Relaxed structures: P63/mmc GaS(0001) on P21/m V2O5(001)

2 cells of GaS(0001) on 1 of V2O5(001), with [11-20] along [010]; the film is strained by +0.8% and −0.8% in the plane and +0.2% along its normal. The learned potential PET-MAD placed the film on the substrate, for up to three pairs of terminations. DFT then relaxed up to 6 Å on each side of the interface, with the rest of the substrate held and the rest of the film rigid, and the same atoms of each slab alone.

The interface (12 Ga, 30 O, 12 S and 12 V atoms), relaxed in r2SCAN+rVV10:
66
Lattice="3.549 0 0 0 6.2482 0 0 0 57.6" pbc="T T F"
O 2.665 1.88 7.131
O 2.66 5.883 8.513
V 2.663 1.484 8.636
O 0.885 1.509 9.248
O 2.659 3.382 9.377
V 2.659 4.907 9.933
O 0.885 5.21 10.395
O 2.659 0.82 10.876
V 0.884 1.134 11.322
O 0.885 2.663 11.851
O 2.659 4.529 12.022
V 0.884 4.567 12.626
O 0.887 0.152 12.753
O 2.662 1.953 14.123
O 0.887 4.147 14.134
O 2.662 5.948 15.504
V 2.662 1.554 15.648
O 0.887 1.559 16.248
O 2.662 3.425 16.403
V 2.662 4.974 16.934
O 0.887 5.287 17.405
O 2.662 0.85 17.848
V 0.887 1.163 18.32
O 0.887 2.712 18.851
O 2.662 4.577 19.005
V 0.887 4.583 19.605
O 0.887 0.189 19.749
O 2.662 1.99 21.12
O 0.887 4.184 21.13
O 2.663 6.011 22.502
V 2.663 1.615 22.633
O 0.888 1.627 23.237
O 2.663 3.498 23.388
V 2.663 5.035 23.92
O 0.889 5.35 24.395
O 2.663 0.933 24.851
V 0.888 1.244 25.308
O 0.888 2.776 25.856
O 2.664 4.654 25.996
V 0.89 4.679 26.589
O 0.889 0.276 26.746
O 0.892 4.257 28.097
S 0.905 0.081 30.404
S 2.679 3.178 30.423
Ga 0.904 2.142 31.483
Ga 2.679 5.264 31.454
Ga 0.903 2.14 33.913
Ga 2.678 5.266 33.899
S 0.903 0.068 34.983
S 2.678 3.192 34.983
S 0.904 2.136 38.146
S 2.678 5.26 38.146
Ga 0.904 0.063 39.222
Ga 2.679 3.187 39.222
Ga 0.905 0.06 41.662
Ga 2.679 3.184 41.662
S 0.905 2.132 42.737
S 2.68 5.257 42.737
S 0.905 0.067 45.904
S 2.679 3.191 45.904
Ga 0.906 2.141 46.979
Ga 2.68 5.265 46.979
Ga 0.903 2.14 49.423
Ga 2.678 5.264 49.423
S 0.903 0.066 50.504
S 2.677 3.19 50.504

The strained slab of P63/mmc GaS(0001) alone (12 Ga and 12 S atoms), relaxed in r2SCAN+rVV10:
24
Lattice="3.549 0 0 0 6.2482 0 0 0 33.6" pbc="T T F"
S 0.907 0.082 6.743
S 2.681 3.206 6.743
Ga 0.907 2.155 7.824
Ga 2.681 5.279 7.824
Ga 0.906 2.155 10.263
Ga 2.681 5.279 10.263
S 0.905 0.083 11.336
S 2.679 3.207 11.336
S 0.905 2.151 14.499
S 2.68 5.275 14.499
Ga 0.906 0.078 15.576
Ga 2.68 3.202 15.576
Ga 0.907 0.075 18.016
Ga 2.681 3.199 18.016
S 0.907 2.147 19.091
S 2.682 5.271 19.091
S 0.906 0.082 22.258
S 2.681 3.206 22.258
Ga 0.907 2.155 23.332
Ga 2.682 5.28 23.332
Ga 0.905 2.155 25.777
Ga 2.679 5.279 25.777
S 0.904 0.081 26.857
S 2.679 3.205 26.857
